Relaxed point defects in Cs2Cd2O3 (P21/m)

Each is one defect in a periodic cell, named by the atoms that it adds and removes. Nearby atoms may have rearranged, and its site needn't be the most stable one. Unless it was free, the lattice is the bulk crystal's, which may come from another functional.

One Cd vacancy (Cd23Cs24O36, net moment 2 μB), relaxed in r2SCAN:
83
Lattice="12.821 0 0.0065 -22.9455 11.5958 -6.2376 22.9455 11.5958 6.2376" pbc="T T T"
Cd -15.53 10.642 -5.506
O -16.441 12.562 -4.905
O -10.483 12.562 -4.946
Cs -6.254 10.632 -4.442
Cs -6.254 14.492 -4.442
Cs -0.349 8.71 -3.525
Cs -0.357 12.562 -3.526
Cs -0.349 16.415 -3.525
Cs -9.759 6.761 -2.673
Cs 3.264 10.706 -2.493
Cs 3.264 14.419 -2.493
Cs -4.082 12.562 -1.869
Cs -3.899 4.798 -1.793
Cs -3.871 8.644 -1.81
Cs -3.871 16.48 -1.81
O 6.482 10.294 -1.497
O 6.482 14.83 -1.497
O 6.364 2.87 -1.359
O 6.349 6.64 -1.352
O 6.349 18.484 -1.352
O 0.404 2.897 -1.231
O 0.417 6.757 -1.217
O 0.418 10.625 -1.166
O 0.418 14.499 -1.166
O 0.417 18.367 -1.217
Cd 5.422 4.763 -0.724
Cd 5.446 8.567 -0.743
Cd 5.446 16.557 -0.743
Cd 5.422 20.362 -0.724
O 3.321 0.966 -0.393
Cd 1.186 0.966 -0.312
Cd 1.188 4.82 -0.289
O 3.317 4.807 -0.345
O 3.332 8.668 -0.295
O 3.332 16.456 -0.295
Cd 1.188 20.304 -0.289
O 3.317 20.317 -0.345
Cd 1.207 8.67 -0.228
Cd 1.005 12.562 -0.176
O 3.056 12.562 -0.225
Cd 1.207 16.454 -0.228
Cd 11.532 10.561 0.248
Cd 11.532 14.563 0.248
Cd 11.629 6.737 0.3
O 9.432 10.605 0.276
O 9.432 14.519 0.276
Cd 11.629 18.387 0.3
O 9.532 2.885 0.385
Cd 11.668 2.894 0.359
O 9.508 6.693 0.382
O 9.508 18.431 0.382
O 9.532 22.239 0.385
Cd 11.668 22.231 0.359
Cd 7.261 10.709 0.537
Cd 7.261 14.415 0.537
Cd 7.416 2.886 0.732
Cd 7.391 6.732 0.728
Cd 7.391 18.392 0.728
O 12.372 8.688 1.237
O 12.213 12.562 1.213
O 12.372 16.436 1.237
O 6.5 4.797 1.34
O 12.442 4.822 1.284
O 6.517 8.675 1.326
O 6.517 16.449 1.326
O 6.5 20.327 1.34
O 12.442 20.302 1.284
O 6.695 12.562 1.529
Cs 16.856 10.694 1.703
Cs 16.856 14.43 1.703
Cs 16.725 6.741 1.826
Cs 16.725 18.383 1.826
Cs 22.472 8.726 2.646
Cs 9.62 12.562 2.607
Cs 22.472 16.398 2.646
Cs 13.186 10.632 3.522
Cs 13.186 14.492 3.522
Cs 13.186 6.767 3.564
Cs 19.047 8.731 4.444
Cs 19.099 12.562 4.478
O 29.309 10.659 4.879
O 23.349 10.632 5.007
Cd 28.382 12.562 5.5
